Relaxed structures: Pnnm Pd2B(110) on Pnma ZrGe(001)

5 cells of Pd2B(110) on 4 of ZrGe(001), with [1-10] along [100]; the film is strained by +1.7% and −0.5% in the plane and −0.1% along its normal. The learned potential PET-MAD placed the film on the substrate, for up to three pairs of terminations. DFT then relaxed up to 6 Å on each side of the interface, with the rest of the substrate held and the rest of the film rigid, and the same atoms of each slab alone.

The interface (40 B, 40 Ge, 80 Pd and 40 Zr atoms), relaxed in r2SCAN+rVV10:
200
Lattice="0 7.0806 0 -15.6107 0 0 0 0 40.32" pbc="T T F"
Ge -12.68 0.283 7.145
Ge -8.777 0.283 7.145
Ge -4.874 0.283 7.145
Ge -0.972 0.283 7.145
Zr -14.633 2.118 7.219
Zr -10.73 2.118 7.219
Zr -6.827 2.118 7.219
Zr -2.925 2.118 7.219
Ge -12.678 3.96 7.746
Ge -8.775 3.96 7.746
Ge -4.873 3.96 7.746
Ge -0.97 3.96 7.746
Zr -14.632 5.829 8.32
Zr -10.729 5.829 8.32
Zr -6.827 5.829 8.32
Zr -2.924 5.829 8.32
Zr -12.681 1.296 9.76
Zr -8.779 1.296 9.76
Zr -4.876 1.296 9.76
Zr -0.973 1.296 9.76
Ge -14.635 3.258 9.805
Ge -10.732 3.258 9.805
Ge -6.83 3.258 9.805
Ge -2.927 3.258 9.805
Ge -14.631 6.761 10.908
Ge -10.729 6.761 10.908
Ge -6.826 6.761 10.908
Ge -2.923 6.761 10.908
Zr -12.681 4.811 11.008
Zr -8.778 4.811 11.008
Zr -4.876 4.811 11.008
Zr -0.973 4.811 11.008
Zr -14.635 2.291 12.424
Zr -10.732 2.291 12.424
Zr -6.83 2.291 12.424
Zr -2.927 2.291 12.424
Ge -12.684 0.342 12.539
Ge -8.781 0.342 12.539
Ge -4.878 0.342 12.539
Ge -0.976 0.342 12.539
Ge -12.684 3.882 13.596
Ge -8.781 3.882 13.596
Ge -4.878 3.882 13.596
Ge -0.976 3.882 13.596
Zr -14.635 5.831 13.71
Zr -10.732 5.831 13.71
Zr -6.83 5.831 13.71
Zr -2.927 5.831 13.71
Zr -12.685 1.238 15.117
Zr -8.789 1.23 15.144
Zr -0.97 1.231 15.142
Zr -4.88 1.222 15.197
Ge -14.634 3.2 15.225
Ge -10.736 3.201 15.224
Ge -6.832 3.205 15.239
Ge -2.926 3.204 15.239
Ge -14.642 6.724 16.284
Ge -10.729 6.724 16.286
Ge -6.83 6.719 16.343
Ge -2.931 6.72 16.343
Zr -12.686 4.769 16.426
Zr -8.809 4.781 16.439
Zr -4.879 4.8 16.413
Zr -0.951 4.779 16.44
Zr -14.587 2.3 17.78
Zr -10.79 2.301 17.777
Zr -6.929 2.305 17.776
Zr -2.829 2.303 17.777
Ge -12.687 0.274 17.857
Ge -8.81 0.273 17.976
Ge -0.952 0.271 17.965
Ge -4.883 0.39 18.227
Ge -4.877 3.714 18.858
Ge -8.89 3.788 19.024
Ge -0.874 3.79 19.035
Ge -12.69 3.785 19.082
Zr -14.568 5.775 19.117
Zr -10.809 5.773 19.122
Zr -6.815 5.64 19.181
Zr -2.945 5.649 19.179
Pd -12.696 1.195 20.161
Pd -0.356 1.247 20.199
Pd -9.451 1.253 20.204
Pd -6.449 1.203 20.32
Pd -3.356 1.212 20.321
B -12.704 5.013 21.015
Pd -14.303 3.522 21.206
Pd -11.107 3.524 21.217
Pd -7.968 3.587 21.349
Pd -1.837 3.583 21.348
Pd -4.904 3.655 21.304
B -14.3 1.364 21.537
B -9.601 4.966 21.546
B -0.203 4.963 21.53
B -11.11 1.367 21.552
B -7.995 1.441 21.718
B -1.808 1.436 21.719
B -4.903 1.501 21.699
B -6.47 5.05 21.687
B -3.333 5.045 21.685
Pd -14.215 6.323 21.826
Pd -11.2 6.324 21.83
Pd -8.084 6.363 21.802
Pd -4.899 6.396 21.779
Pd -1.72 6.36 21.807
Pd -12.71 1.616 22.92
Pd -9.614 1.63 22.983
Pd -0.184 1.629 22.977
Pd -6.449 1.641 23.053
Pd -3.355 1.643 23.053
Pd -12.708 4.483 23.574
Pd -9.601 4.471 23.624
Pd -0.203 4.473 23.619
Pd -6.468 4.464 23.668
Pd -3.336 4.465 23.668
Pd -14.256 6.815 24.729
Pd -11.16 6.816 24.73
Pd -8.044 6.81 24.733
Pd -4.901 6.802 24.745
Pd -1.759 6.811 24.733
B -12.708 1.145 25.004
B -9.604 1.135 25.04
B -0.2 1.136 25.037
B -14.242 4.677 24.989
B -11.175 4.677 24.99
B -8.045 4.675 25.034
B -4.902 4.668 25.05
B -1.758 4.676 25.031
B -6.47 1.119 25.068
B -3.333 1.12 25.068
Pd -14.253 2.547 25.326
Pd -11.163 2.546 25.325
Pd -8.039 2.53 25.347
Pd -1.763 2.531 25.344
Pd -4.902 2.527 25.378
Pd -12.707 4.903 26.409
Pd -9.585 4.903 26.409
Pd -6.463 4.903 26.409
Pd -3.341 4.903 26.409
Pd -0.219 4.903 26.409
Pd -12.707 0.649 27.083
Pd -9.585 0.649 27.083
Pd -6.463 0.649 27.083
Pd -3.341 0.649 27.083
Pd -0.219 0.649 27.083
Pd -14.268 2.995 28.17
Pd -11.146 2.995 28.17
Pd -8.024 2.995 28.17
Pd -4.902 2.995 28.17
Pd -1.78 2.995 28.17
B -14.27 0.852 28.471
B -11.147 0.852 28.471
B -8.025 0.852 28.471
B -4.903 0.852 28.471
B -1.781 0.852 28.471
B -12.708 4.391 28.462
B -9.586 4.391 28.462
B -6.464 4.391 28.462
B -3.342 4.391 28.462
B -0.219 4.391 28.462
Pd -14.267 5.786 28.788
Pd -11.145 5.786 28.788
Pd -8.023 5.786 28.788
Pd -4.901 5.786 28.788
Pd -1.779 5.786 28.788
Pd -12.709 1.053 29.862
Pd -9.587 1.053 29.862
Pd -6.465 1.053 29.862
Pd -3.342 1.053 29.862
Pd -0.22 1.053 29.862
Pd -12.706 3.879 30.487
Pd -9.584 3.879 30.487
Pd -6.462 3.879 30.487
Pd -3.34 3.879 30.487
Pd -0.218 3.879 30.487
Pd -14.269 6.266 31.665
Pd -11.147 6.266 31.665
Pd -8.025 6.266 31.665
Pd -4.902 6.266 31.665
Pd -1.78 6.266 31.665
B -14.268 4.096 31.913
B -11.146 4.096 31.913
B -8.024 4.096 31.913
B -4.902 4.096 31.913
B -1.78 4.096 31.913
B -12.711 0.535 31.973
B -9.589 0.535 31.973
B -6.467 0.535 31.973
B -3.345 0.535 31.973
B -0.222 0.535 31.973
Pd -14.27 1.919 32.185
Pd -11.148 1.919 32.185
Pd -8.026 1.919 32.185
Pd -4.904 1.919 32.185
Pd -1.782 1.919 32.185
Pd -12.708 4.252 33.198
Pd -9.586 4.252 33.198
Pd -6.464 4.252 33.198
Pd -3.342 4.252 33.198
Pd -0.22 4.252 33.198

The strained slab of Pnnm Pd2B(110) alone (40 B and 80 Pd atoms), relaxed in r2SCAN+rVV10:
120
Lattice="0 7.0806 0 -15.6107 0 0 0 0 25.92" pbc="T T F"
Pd -12.711 1.083 6.526
Pd -9.589 1.088 6.525
Pd -6.467 1.087 6.525
Pd -3.345 1.086 6.525
Pd -0.222 1.09 6.524
Pd -14.272 3.435 7.554
Pd -11.15 3.435 7.554
Pd -8.027 3.435 7.554
Pd -4.905 3.435 7.554
Pd -1.784 3.435 7.554
B -14.272 1.273 7.826
B -11.15 1.273 7.826
B -8.028 1.273 7.826
B -4.905 1.274 7.826
B -1.783 1.273 7.826
B -12.711 4.828 7.753
B -9.589 4.828 7.753
B -6.467 4.828 7.753
B -3.344 4.828 7.753
B -0.222 4.827 7.753
Pd -14.273 6.187 8.016
Pd -11.149 6.187 8.016
Pd -8.028 6.187 8.016
Pd -4.905 6.187 8.016
Pd -1.783 6.187 8.016
Pd -12.711 1.53 9.222
Pd -9.589 1.529 9.222
Pd -6.467 1.529 9.222
Pd -3.344 1.529 9.222
Pd -0.222 1.528 9.222
Pd -12.711 4.398 9.847
Pd -9.589 4.397 9.847
Pd -6.467 4.398 9.847
Pd -3.345 4.397 9.847
Pd -0.223 4.396 9.847
Pd -14.272 6.755 10.911
Pd -11.15 6.756 10.911
Pd -8.028 6.756 10.911
Pd -4.906 6.755 10.911
Pd -1.784 6.755 10.911
B -14.272 4.623 11.235
B -11.15 4.623 11.235
B -8.028 4.624 11.235
B -4.906 4.623 11.235
B -1.784 4.623 11.235
B -12.711 1.076 11.257
B -9.589 1.077 11.257
B -6.467 1.076 11.257
B -3.345 1.076 11.257
B -0.222 1.076 11.257
Pd -14.272 2.485 11.554
Pd -11.15 2.485 11.554
Pd -8.028 2.485 11.554
Pd -4.906 2.485 11.554
Pd -1.784 2.485 11.554
Pd -12.711 4.842 12.615
Pd -9.589 4.842 12.615
Pd -6.467 4.842 12.615
Pd -3.345 4.842 12.615
Pd -0.223 4.842 12.615
Pd -12.711 0.588 13.289
Pd -9.589 0.588 13.289
Pd -6.467 0.588 13.289
Pd -3.345 0.588 13.289
Pd -0.223 0.588 13.289
Pd -14.272 2.934 14.375
Pd -11.15 2.934 14.375
Pd -8.028 2.934 14.375
Pd -4.906 2.934 14.375
Pd -1.784 2.934 14.375
B -14.273 0.79 14.677
B -11.151 0.79 14.677
B -8.029 0.79 14.677
B -4.907 0.79 14.677
B -1.785 0.79 14.677
B -12.712 4.33 14.668
B -9.59 4.33 14.668
B -6.468 4.33 14.668
B -3.345 4.33 14.668
B -0.223 4.33 14.668
Pd -14.271 5.724 14.994
Pd -11.149 5.724 14.994
Pd -8.027 5.724 14.994
Pd -4.904 5.724 14.994
Pd -1.782 5.724 14.994
Pd -12.713 0.991 16.068
Pd -9.59 0.991 16.068
Pd -6.468 0.991 16.068
Pd -3.346 0.991 16.068
Pd -0.224 0.991 16.068
Pd -12.71 3.818 16.693
Pd -9.588 3.818 16.693
Pd -6.466 3.818 16.693
Pd -3.344 3.818 16.693
Pd -0.221 3.818 16.693
Pd -14.273 6.204 17.871
Pd -11.15 6.204 17.871
Pd -8.028 6.204 17.871
Pd -4.906 6.204 17.871
Pd -1.784 6.204 17.871
B -14.272 4.035 18.118
B -11.15 4.035 18.118
B -8.028 4.035 18.118
B -4.905 4.035 18.118
B -1.783 4.035 18.118
B -12.715 0.474 18.179
B -9.592 0.474 18.179
B -6.47 0.474 18.179
B -3.348 0.474 18.179
B -0.226 0.474 18.179
Pd -14.274 1.857 18.391
Pd -11.152 1.857 18.391
Pd -8.03 1.857 18.391
Pd -4.908 1.857 18.391
Pd -1.785 1.857 18.391
Pd -12.712 4.191 19.404
Pd -9.59 4.191 19.404
Pd -6.468 4.191 19.404
Pd -3.345 4.191 19.404
Pd -0.223 4.191 19.404
